Relaxed surfaces of SnF2Br2 (I4/mmm)

Miller indices refer to the conventional cell with roughly a = 4.2 Å, c = 14.6 Å. A slab's termination, or an adsorbate's site, needn't be the most stable one. Unless it was free, the lattice is the bulk crystal's, which may come from another functional.

A (001) slab (4 Br, 4 F and 2 Sn atoms), relaxed in r2SCAN+rVV10:
10
Lattice="4.2314 0 0 0 4.2314 0 0 0 26.5949" pbc="T T F"
Br 0 0 7.186
Sn 0 0 9.62
F 2.116 0 9.622
F 0 2.116 9.622
Br 0 0 12.056
Br 2.116 2.116 14.539
F 2.116 0 16.973
F 0 2.116 16.973
Sn 2.116 2.116 16.975
Br 2.116 2.116 19.409

A (001) slab (6 Br, 6 F and 3 Sn atoms), relaxed in r2SCAN+rVV10 with the first 5 atoms held:
15
Lattice="4.2314 0 0 0 4.2314 0 0 0 33.9809" pbc="T T F"
Br 2.116 2.116 14.526
F 2.116 0 16.99
F 0 2.116 16.99
Sn 2.116 2.116 16.99
Br 2.116 2.116 19.455
Br 0 0 7.186
Sn 0 0 9.62
F 2.116 0 9.622
F 0 2.116 9.622
Br 0 0 12.056
Br 0 0 21.925
Sn 0 0 24.361
F 2.116 0 24.359
F 0 2.116 24.359
Br 0 0 26.795
